Relaxed structures from a DFT study of F on O's site next to interstitial H in BeO (P63mc)

They can include metastable forms and reference structures, such as a clean host or a free molecule. Learned potentials proposed many of the starting structures, and made any amorphous part.

A periodic cell (Be112FHO111, charge +2), relaxed in r2SCAN:
225
Lattice="-1.3454 -11.6516 4.3706 -9.4179 -6.9909 -4.3706 9.4179 2.3303 -8.7412" pbc="T T T"
O -0.008 -7.772 -11.463
O -1.351 -5.439 -11.46
O 1.34 -5.439 -11.462
O 2.664 -3.102 -11.485
Be -0.005 -6.216 -10.924
Be 1.313 -3.889 -10.929
O -1.354 -13.206 -9.277
O -0.002 -10.872 -9.275
O -1.347 -8.545 -9.27
O 1.344 -8.539 -9.277
O -2.693 -6.214 -9.266
O 0.001 -6.212 -9.276
O 2.696 -6.206 -9.279
O 1.353 -3.879 -9.279
O 4.04 -3.865 -9.334
F 5.381 -1.569 -9.202
Be -1.355 -14.759 -8.743
Be -0.023 -12.424 -8.743
Be -1.338 -10.095 -8.718
Be 1.337 -10.083 -8.742
Be -2.684 -7.765 -8.724
Be 0.002 -7.763 -8.738
Be 2.691 -7.766 -8.741
Be -4.037 -5.435 -8.735
Be -1.341 -5.436 -8.74
Be 1.345 -5.437 -8.741
Be 4.038 -5.447 -8.743
Be 2.682 -3.102 -8.737
Be 6.848 -0.707 -8.686
H 5.379 -3.287 -7.855
O -1.356 -14.76 -7.091
O -2.694 -12.433 -7.079
O -0.005 -12.429 -7.091
O 2.665 -12.415 -7.127
O -4.036 -10.099 -7.079
O -1.342 -10.098 -7.08
O 1.347 -10.097 -7.089
O 4.036 -10.101 -7.093
O -5.384 -7.768 -7.083
O -2.689 -7.768 -7.083
O 0.002 -7.769 -7.091
O 2.693 -7.767 -7.092
O 5.379 -7.76 -7.092
O -4.037 -5.432 -7.062
O -1.343 -5.44 -7.089
O 1.348 -5.437 -7.093
O 4.036 -5.424 -7.094
O 6.725 -5.423 -7.094
O 0.004 -3.107 -7.094
O 2.701 -3.112 -7.09
O 8.061 -3.111 -7.09
O 4.039 -0.779 -7.088
O 6.723 -0.778 -7.088
O 5.381 -3.123 -6.911
Be -2.699 -15.533 -6.552
Be -1.354 -13.207 -6.553
Be 1.324 -13.201 -6.569
Be -0.001 -10.873 -6.552
Be 2.689 -10.858 -6.561
Be -4.037 -8.55 -6.554
Be -1.338 -8.548 -6.554
Be 1.346 -8.542 -6.556
Be 4.036 -8.539 -6.556
Be -5.396 -6.221 -6.569
Be -2.678 -6.222 -6.569
Be 0.007 -6.219 -6.561
Be 2.685 -6.222 -6.554
Be -1.334 -3.887 -6.571
Be 1.337 -3.889 -6.555
Be -4.038 -13.209 -6.544
Be -5.384 -10.879 -6.547
Be -2.69 -10.879 -6.547
Be 5.38 -6.215 -6.547
Be 3.963 -3.928 -6.474
Be 6.798 -3.927 -6.475
Be 2.679 -1.561 -6.535
Be 8.083 -1.56 -6.535
Be 5.381 -1.492 -6.499
Be 6.728 0.797 -6.537
O -5.383 -15.538 -4.893
O -2.692 -15.536 -4.899
O -6.731 -13.209 -4.898
O -4.037 -13.21 -4.895
O -1.343 -13.207 -4.904
O 1.358 -13.204 -4.911
O -5.384 -10.877 -4.901
O -2.689 -10.878 -4.901
O 0.005 -10.879 -4.902
O 2.695 -10.889 -4.904
O 5.376 -10.889 -4.905
O 4.036 -8.552 -4.904
O -6.735 -8.549 -4.907
O -4.037 -8.549 -4.907
O -1.338 -8.55 -4.906
O 1.349 -8.547 -4.905
O 6.721 -8.546 -4.906
O -5.388 -6.22 -4.897
O -2.687 -6.22 -4.897
O 0.008 -6.218 -4.911
O 2.695 -6.218 -4.905
O 5.379 -6.214 -4.901
O -1.327 -3.884 -4.921
O 1.351 -3.884 -4.906
O 4.026 -3.892 -4.87
O 6.737 -3.891 -4.87
O 2.692 -1.555 -4.899
O 5.381 -1.549 -4.888
Be -4.037 -5.502 -4.48
Be -6.729 -14.759 -4.369
Be -4.037 -14.759 -4.368
Be -1.347 -14.758 -4.371
Be -5.383 -12.43 -4.37
Be -2.693 -12.43 -4.37
Be -0.022 -12.425 -4.367
Be -6.729 -10.105 -4.371
Be -4.037 -10.109 -4.371
Be -1.345 -10.104 -4.37
Be 1.334 -10.084 -4.366
Be 4.036 -10.09 -4.36
Be 6.736 -10.083 -4.368
Be -8.078 -7.77 -4.373
Be -5.391 -7.799 -4.39
Be -2.683 -7.799 -4.39
Be 0.006 -7.77 -4.373
Be 2.692 -7.769 -4.367
Be 5.378 -7.769 -4.366
Be -1.316 -5.435 -4.396
Be 1.355 -5.44 -4.371
Be 0.02 -3.101 -4.374
Be 4.029 -0.774 -4.354
Be 2.568 -12.359 -4.315
Be 4.034 -5.451 -4.347
Be 6.722 -5.45 -4.348
Be 2.683 -3.106 -4.347
Be 5.381 -3.112 -4.338
Be -4.037 -3.83 -2.854
O -2.667 -3.093 -2.757
O -8.076 -17.091 -2.718
O -6.722 -14.763 -2.7
O -4.043 -14.763 -2.699
O -8.078 -12.429 -2.722
O -5.383 -12.427 -2.721
O -2.688 -12.429 -2.721
O 0.007 -12.434 -2.72
O -6.733 -10.103 -2.72
O -4.036 -10.099 -2.72
O -1.34 -10.105 -2.72
O 1.349 -10.1 -2.718
O 4.035 -10.1 -2.713
O -5.392 -7.785 -2.739
O -2.682 -7.785 -2.739
O 0.003 -7.769 -2.719
O 2.692 -7.77 -2.716
O 5.377 -7.77 -2.715
O -1.321 -5.432 -2.744
O 1.354 -5.438 -2.72
O 4.037 -5.443 -2.707
O 0.002 -3.107 -2.721
O 2.688 -3.107 -2.71
O 1.342 -0.777 -2.721
O -4.037 -5.428 -2.609
Be -5.512 -6.283 -2.258
Be -2.562 -6.283 -2.258
Be -8.086 -15.538 -2.201
Be -5.382 -15.531 -2.21
Be -9.41 -13.208 -2.184
Be -6.728 -13.192 -2.197
Be -4.035 -13.192 -2.198
Be -1.346 -13.205 -2.185
Be -8.075 -10.877 -2.184
Be -5.384 -10.875 -2.187
Be -2.689 -10.877 -2.187
Be 0.001 -10.878 -2.182
Be 2.688 -10.854 -2.166
Be -6.746 -8.565 -2.187
Be -4.037 -8.561 -2.193
Be -1.328 -8.566 -2.188
Be 1.35 -8.543 -2.181
Be 4.035 -8.539 -2.179
Be 0.03 -6.219 -2.188
Be 2.695 -6.218 -2.178
Be -1.326 -3.88 -2.199
Be 1.35 -3.886 -2.183
Be 2.683 -1.557 -2.184
Be 0 -1.55 -2.187
Be -4.037 -5.448 -0.951
O -8.093 -15.535 -0.55
O -2.696 -6.195 -0.593
O -9.428 -17.869 -0.541
O -6.732 -13.192 -0.547
O -4.032 -13.192 -0.546
O -1.344 -13.203 -0.535
O -5.382 -10.87 -0.536
O -2.691 -10.868 -0.536
O -0.001 -10.873 -0.534
O 2.691 -10.874 -0.525
O -4.037 -8.532 -0.541
O -1.352 -8.536 -0.538
O 1.343 -8.543 -0.529
O -0.011 -6.209 -0.538
O -1.36 -3.882 -0.54
O 1.341 -3.887 -0.534
O -0.006 -1.556 -0.534
O -5.383 -15.547 -0.408
Be -6.811 -14.712 -0.053
Be -3.954 -14.712 -0.053
Be -8.103 -17.087 -0.025
Be -5.382 -12.415 -0.007
Be -2.682 -12.413 -0.003
Be -0.002 -12.425 0.003
Be -4.037 -10.098 -0.001
Be -1.347 -10.096 -0.002
Be 1.339 -10.096 0.001
Be -2.695 -7.777 -0.002
Be -0.002 -7.766 -0.002
Be -1.338 -5.431 0.004
Be 1.345 -5.438 0
Be 0.02 -3.103 0.002
O -1.35 -10.095 1.648
O -0.005 -7.765 1.647
O -2.694 -12.425 1.651
Be -4.035 -13.188 2.179
Be -2.694 -10.869 2.184
Be -0.01 -10.878 2.179
Be -1.344 -8.552 2.184

A periodic cell (Be112FHO111), relaxed in r2SCAN:
225
Lattice="-1.3454 -11.6516 4.3706 -9.4179 -6.9909 -4.3706 9.4179 2.3303 -8.7412" pbc="T T T"
O 0.007 -7.764 -11.457
O -1.334 -5.427 -11.456
O 1.358 -5.437 -11.458
O 2.703 -3.111 -11.474
Be 0.009 -6.209 -10.922
Be 1.371 -3.879 -10.906
F 4.033 -4.352 -9.631
O -1.345 -13.208 -9.275
O 0 -10.879 -9.275
O 1.335 -8.568 -9.276
O -1.343 -8.54 -9.272
O 2.668 -6.292 -9.288
O -2.684 -6.204 -9.271
O 0.01 -6.205 -9.272
O 5.451 -1.452 -9.297
O 1.408 -3.858 -9.248
Be 4.035 -5.634 -8.761
Be -1.339 -14.756 -8.735
Be -0.005 -12.428 -8.743
Be -1.339 -10.095 -8.732
Be 1.342 -10.112 -8.737
Be -2.683 -7.757 -8.734
Be 0.003 -7.766 -8.74
Be 2.675 -7.816 -8.741
Be -1.337 -5.432 -8.738
Be 1.364 -5.432 -8.736
Be 0.015 -3.102 -8.734
Be 4.036 -0.787 -8.736
Be 6.763 -0.724 -8.738
Be 2.666 -2.925 -8.613
Be 5.407 -2.923 -8.613
H 4.037 -2.83 -8.528
O -1.329 -14.759 -7.079
O -2.692 -12.433 -7.088
O -0.008 -12.422 -7.1
O 2.69 -12.427 -7.09
O -4.037 -10.103 -7.097
O -1.345 -10.092 -7.087
O 1.346 -10.099 -7.086
O 4.037 -10.101 -7.088
O -5.383 -7.767 -7.085
O -2.685 -7.763 -7.091
O 0.003 -7.766 -7.089
O 2.693 -7.77 -7.09
O 5.381 -7.77 -7.09
O -4.036 -5.438 -7.091
O -1.344 -5.437 -7.088
O 1.345 -5.436 -7.085
O 4.036 -5.416 -7.14
O 6.727 -5.434 -7.086
O -0.012 -3.107 -7.084
O 8.085 -3.103 -7.084
O 4.036 -0.771 -7.074
O 6.741 -0.755 -7.081
O 2.62 -3.079 -6.991
O 5.452 -3.078 -6.991
Be -2.68 -15.529 -6.552
Be -4.037 -13.206 -6.556
Be -1.344 -13.203 -6.552
Be 1.337 -13.191 -6.559
Be -5.383 -10.878 -6.563
Be -2.69 -10.877 -6.559
Be -0.003 -10.868 -6.553
Be -4.028 -8.551 -6.572
Be -1.344 -8.54 -6.553
Be 1.346 -8.544 -6.551
Be 4.037 -8.547 -6.552
Be -5.383 -6.213 -6.562
Be -2.689 -6.213 -6.558
Be 0 -6.215 -6.553
Be 2.687 -6.207 -6.56
Be 5.384 -6.206 -6.561
Be -1.351 -3.885 -6.553
Be 4.036 -3.844 -6.572
Be 8.078 -1.546 -6.55
Be 6.736 0.792 -6.55
Be 2.691 -10.874 -6.545
Be 1.316 -3.886 -6.521
Be 6.757 -3.883 -6.522
Be 2.677 -1.525 -6.515
Be 5.396 -1.523 -6.514
O -5.379 -15.532 -4.906
O -2.676 -15.531 -4.902
O -6.733 -13.208 -4.907
O -4.04 -13.207 -4.906
O -1.355 -13.198 -4.901
O 1.276 -13.105 -4.927
O -5.384 -10.883 -4.914
O -2.691 -10.878 -4.909
O 2.691 -10.861 -4.897
O -0.018 -10.841 -4.904
O 5.401 -10.839 -4.904
O -6.743 -8.563 -4.934
O -4.022 -8.561 -4.934
O -1.35 -8.534 -4.903
O 1.345 -8.536 -4.903
O 4.038 -8.536 -4.904
O 6.734 -8.532 -4.902
O -5.383 -6.221 -4.912
O -2.693 -6.214 -4.907
O -0.004 -6.214 -4.9
O 2.692 -6.208 -4.912
O 5.378 -6.207 -4.913
O -1.349 -3.888 -4.902
O 1.33 -3.892 -4.88
O 4.036 -3.882 -4.909
O 6.743 -3.889 -4.881
O 2.688 -1.537 -4.879
O 5.385 -1.535 -4.879
Be -5.379 -17.084 -4.371
Be -6.729 -14.759 -4.373
Be -4.032 -14.759 -4.371
Be -5.386 -12.435 -4.374
Be -2.698 -12.431 -4.371
Be -0.036 -12.377 -4.369
Be -6.731 -10.114 -4.384
Be -4.036 -10.111 -4.384
Be -1.357 -10.083 -4.369
Be 1.345 -10.09 -4.368
Be 4.038 -10.09 -4.368
Be 6.738 -10.08 -4.366
Be -8.069 -7.769 -4.374
Be -5.383 -7.814 -4.442
Be -2.696 -7.766 -4.375
Be -0.003 -7.765 -4.367
Be 2.692 -7.762 -4.372
Be 5.383 -7.762 -4.371
Be -4.032 -5.434 -4.388
Be -1.351 -5.439 -4.363
Be 1.34 -5.441 -4.363
Be 4.035 -5.431 -4.374
Be 6.729 -5.439 -4.365
Be -2.69 -3.109 -4.372
Be -0.007 -3.11 -4.359
Be 2.686 -3.108 -4.374
Be 5.385 -3.107 -4.374
Be 4.036 -0.765 -4.358
O -5.382 -7.861 -2.84
O -8.075 -17.089 -2.72
O -6.73 -14.764 -2.722
O -4.039 -14.763 -2.721
O -8.073 -12.439 -2.723
O -5.384 -12.443 -2.724
O -2.694 -12.435 -2.721
O -0.013 -12.409 -2.71
O -6.733 -10.128 -2.733
O -4.034 -10.127 -2.733
O -1.354 -10.091 -2.717
O 1.343 -10.092 -2.716
O 4.04 -10.092 -2.717
O -2.705 -7.766 -2.717
O -0.007 -7.766 -2.717
O 2.69 -7.766 -2.721
O 5.387 -7.766 -2.72
O -4.05 -5.442 -2.732
O -1.361 -5.44 -2.708
O 1.338 -5.444 -2.715
O 4.034 -5.44 -2.723
O -2.685 -3.103 -2.729
O -0.004 -3.107 -2.712
O 2.688 -3.114 -2.726
O 1.338 -0.774 -2.72
Be -5.383 -6.3 -2.398
Be -8.075 -15.536 -2.188
Be -5.384 -15.536 -2.189
Be -9.415 -13.208 -2.184
Be -6.729 -13.213 -2.187
Be -4.037 -13.212 -2.186
Be -1.349 -13.205 -2.181
Be -8.076 -10.89 -2.187
Be -5.383 -10.896 -2.192
Be -2.689 -10.887 -2.188
Be -0.006 -10.862 -2.181
Be 2.691 -10.868 -2.184
Be -6.73 -8.584 -2.216
Be -4.034 -8.583 -2.217
Be -1.355 -8.539 -2.182
Be 1.342 -8.54 -2.185
Be 4.039 -8.54 -2.186
Be -2.717 -6.209 -2.165
Be -0.011 -6.215 -2.18
Be 2.688 -6.215 -2.186
Be -4.03 -3.87 -2.188
Be -1.349 -3.882 -2.179
Be 1.341 -3.888 -2.187
Be -0.002 -1.553 -2.18
Be 2.681 -1.561 -2.201
O -9.418 -17.867 -0.538
O -8.075 -15.536 -0.538
O -5.384 -15.536 -0.538
O -6.729 -13.214 -0.535
O -4.035 -13.212 -0.536
O -1.344 -13.212 -0.531
O -5.382 -10.901 -0.537
O -2.681 -10.897 -0.536
O -0.003 -10.866 -0.531
O 2.691 -10.866 -0.531
O -4.015 -8.621 -0.547
O -1.357 -8.534 -0.532
O 1.34 -8.54 -0.534
O -2.754 -6.187 -0.507
O -0.018 -6.214 -0.532
O -1.336 -3.875 -0.528
O 1.342 -3.892 -0.538
O 0.003 -1.549 -0.53
Be -8.08 -17.086 -0.018
Be -6.729 -14.762 0.001
Be -5.382 -12.445 0.002
Be -2.686 -12.44 0.002
Be -0.007 -12.421 0.007
Be -4.021 -10.145 -0.001
Be -1.35 -10.094 0
Be 1.343 -10.093 0
Be -2.711 -7.761 0.005
Be -0.009 -7.766 0.001
Be -1.361 -5.432 0.008
Be 1.337 -5.443 -0.002
Be 0.007 -3.106 0.003
O -1.348 -10.096 1.649
O -2.689 -12.426 1.652
O -0.003 -7.77 1.651
Be -4.033 -13.2 2.187
Be -2.689 -10.873 2.189
Be -0.003 -10.875 2.183
Be -1.347 -8.546 2.186

A periodic cell (Be112FHO111, charge -2), relaxed in r2SCAN:
225
Lattice="-1.3454 -11.6516 4.3706 -9.4179 -6.9909 -4.3706 9.4179 2.3303 -8.7412" pbc="T T T"
O 2.606 -3.066 -11.644
O 0.005 -7.763 -11.457
O -1.335 -5.437 -11.457
O 1.355 -5.431 -11.469
Be 0.015 -6.208 -10.92
Be 1.364 -3.865 -10.932
F 4.031 -3.468 -9.948
O 5.468 -1.459 -9.385
O -1.339 -13.212 -9.282
O 0.005 -10.863 -9.285
O -1.34 -8.542 -9.274
O 1.349 -8.541 -9.274
O -2.681 -6.21 -9.277
O 0.019 -6.21 -9.273
O 2.716 -6.212 -9.259
O 1.385 -3.882 -9.29
Be -0.007 -12.415 -8.76
Be -1.325 -5.435 -8.751
Be 6.721 -0.772 -8.763
Be -1.348 -14.759 -8.745
Be -1.343 -10.096 -8.729
Be 1.348 -10.095 -8.739
Be -2.689 -7.771 -8.743
Be 0.007 -7.761 -8.741
Be 2.695 -7.756 -8.727
Be 1.398 -5.406 -8.728
Be 0.055 -3.11 -8.745
Be 4.043 -1.032 -8.706
Be 8.077 1.555 -8.737
Be 2.927 -3.169 -8.621
Be 5.129 -3.224 -8.61
Be 4.045 -5.418 -8.532
H 4.046 -2.43 -8.209
O -1.352 -14.757 -7.095
O -2.693 -12.431 -7.067
O -0.029 -12.407 -7.129
O 2.688 -12.432 -7.142
O -4.025 -10.096 -7.063
O -1.345 -10.09 -7.08
O 1.339 -10.111 -7.093
O 4.038 -10.109 -7.092
O -5.382 -7.766 -7.086
O -2.683 -7.767 -7.096
O -0.002 -7.774 -7.087
O 2.672 -7.808 -7.074
O 5.397 -7.806 -7.076
O 1.347 -5.456 -7.065
O 6.724 -5.453 -7.067
O -4.031 -5.433 -7.105
O -1.336 -5.437 -7.103
O -0.012 -3.113 -7.088
O 8.085 -3.109 -7.087
O 6.733 -0.771 -7.089
Be 4.036 -3.974 -7.03
O 4.036 -0.756 -7.021
O 4.033 -5.634 -6.915
O 2.592 -3.109 -6.948
O 5.48 -3.11 -6.939
Be -1.344 -13.203 -6.553
Be 1.322 -13.194 -6.591
Be -5.382 -10.878 -6.571
Be -0.005 -10.877 -6.552
Be -4.029 -8.551 -6.569
Be -1.344 -8.544 -6.553
Be -5.381 -6.213 -6.585
Be -2.674 -6.218 -6.586
Be 0.007 -6.219 -6.554
Be -1.341 -3.882 -6.568
Be 8.065 -1.555 -6.561
Be 6.73 0.769 -6.563
Be -2.681 -15.538 -6.549
Be -4.039 -13.211 -6.547
Be -2.692 -10.872 -6.548
Be 2.69 -10.902 -6.528
Be 1.34 -8.569 -6.545
Be 4.034 -8.56 -6.543
Be 2.669 -6.267 -6.48
Be 5.4 -6.264 -6.482
Be 1.329 -3.902 -6.507
Be 6.745 -3.899 -6.504
Be 2.691 -1.573 -6.518
Be 5.384 -1.575 -6.52
O 1.259 -13.131 -5.003
O -2.667 -6.22 -4.957
O -5.378 -15.533 -4.905
O -2.675 -15.535 -4.906
O -6.735 -13.203 -4.898
O -4.038 -13.205 -4.896
O -1.359 -13.204 -4.905
O -5.383 -10.871 -4.898
O -2.694 -10.872 -4.894
O -0.021 -10.855 -4.904
O 2.688 -10.861 -4.906
O 5.404 -10.849 -4.909
O 1.334 -8.552 -4.894
O -6.733 -8.545 -4.92
O -4.031 -8.543 -4.92
O -1.353 -8.541 -4.902
O 4.036 -8.546 -4.892
O 6.733 -8.548 -4.901
O -5.382 -6.205 -4.94
O -0.006 -6.223 -4.899
O -1.347 -3.886 -4.918
O 1.319 -3.906 -4.858
O 6.757 -3.903 -4.856
O 2.686 -1.545 -4.866
O 5.388 -1.543 -4.866
O 2.662 -6.241 -4.844
O 5.409 -6.239 -4.846
O 4.036 -3.903 -4.769
Be -3.986 -5.404 -4.479
Be -5.377 -17.089 -4.382
Be -6.731 -14.755 -4.384
Be -4.021 -14.758 -4.379
Be -5.384 -12.423 -4.374
Be -2.687 -12.43 -4.37
Be 0.004 -12.426 -4.387
Be -6.728 -10.095 -4.368
Be -4.038 -10.095 -4.369
Be -1.348 -10.093 -4.366
Be 1.359 -10.126 -4.374
Be 4.02 -10.124 -4.377
Be -8.072 -7.765 -4.377
Be -5.382 -7.788 -4.423
Be -2.693 -7.761 -4.377
Be -0.003 -7.774 -4.365
Be -1.342 -5.438 -4.376
Be 4.035 -5.424 -4.364
Be -0.001 -3.112 -4.361
Be 2.715 -3.135 -4.378
Be 5.358 -3.134 -4.38
Be 1.346 -0.782 -4.373
Be 4.037 -0.779 -4.371
Be 2.684 -7.785 -4.349
Be 5.383 -7.781 -4.349
Be 1.336 -5.447 -4.34
Be 6.735 -5.444 -4.342
O -3.955 -5.395 -2.902
O -5.382 -7.757 -2.789
O -2.662 -3.084 -2.765
O -8.077 -17.085 -2.734
O -4.031 -14.751 -2.735
O -6.728 -14.747 -2.745
O -8.069 -12.421 -2.722
O -5.381 -12.419 -2.723
O -2.691 -12.422 -2.72
O -0.005 -12.421 -2.717
O -6.723 -10.084 -2.714
O -4.042 -10.084 -2.716
O -1.353 -10.089 -2.715
O 1.339 -10.097 -2.713
O 4.04 -10.099 -2.715
O -2.702 -7.758 -2.729
O -0.009 -7.767 -2.714
O 2.686 -7.782 -2.7
O 5.384 -7.781 -2.701
O 4.033 -5.46 -2.682
O -1.34 -5.434 -2.726
O 1.338 -5.443 -2.693
O 0 -3.106 -2.712
O 2.678 -3.107 -2.692
O 1.339 -0.778 -2.727
Be -5.383 -6.138 -2.626
Be -8.078 -15.518 -2.221
Be -5.379 -15.518 -2.222
Be -9.42 -13.194 -2.193
Be -6.726 -13.194 -2.194
Be -4.032 -13.196 -2.194
Be -1.335 -13.21 -2.193
Be -8.069 -10.864 -2.181
Be -5.382 -10.863 -2.178
Be -2.695 -10.866 -2.185
Be -0.002 -10.879 -2.191
Be 2.69 -10.881 -2.187
Be 1.335 -8.552 -2.185
Be 4.038 -8.556 -2.183
Be -6.709 -8.515 -2.166
Be -4.054 -8.516 -2.169
Be -1.363 -8.534 -2.179
Be -2.713 -6.191 -2.191
Be -0.012 -6.212 -2.175
Be 2.689 -6.221 -2.177
Be -4.015 -3.868 -2.22
Be -1.349 -3.879 -2.187
Be 1.345 -3.883 -2.177
Be 0 -1.557 -2.184
Be 2.684 -1.561 -2.198
O -9.442 -17.876 -0.586
O -8.078 -15.506 -0.596
O -5.376 -15.504 -0.596
O -6.725 -13.194 -0.55
O -4.033 -13.193 -0.549
O -1.347 -13.209 -0.536
O -5.382 -10.876 -0.528
O -2.694 -10.874 -0.538
O -0.007 -10.871 -0.536
O 2.691 -10.861 -0.523
O -4.056 -8.549 -0.521
O -1.365 -8.536 -0.535
O 1.334 -8.54 -0.536
O -2.733 -6.211 -0.549
O -0.018 -6.21 -0.531
O -1.331 -3.88 -0.538
O 1.345 -3.883 -0.524
O 0.005 -1.555 -0.534
Be -8.124 -17.057 -0.109
Be -6.728 -14.75 -0.027
Be -4.027 -14.746 -0.022
Be -5.382 -12.426 0.004
Be -2.687 -12.426 -0.005
Be -4.041 -10.09 0.012
Be -1.356 -10.087 -0.009
Be 1.341 -10.096 -0.012
Be -0.024 -7.759 -0.008
Be -2.745 -7.734 0.012
Be -1.404 -5.436 -0.002
Be 1.33 -5.436 0
Be -0.003 -3.11 0.004
O -2.68 -12.431 1.645
O -1.349 -10.098 1.638
O -0.008 -7.761 1.637
Be -4.032 -13.206 2.185
Be -2.686 -10.888 2.187
Be -0.015 -10.88 2.155
Be -1.353 -8.545 2.179
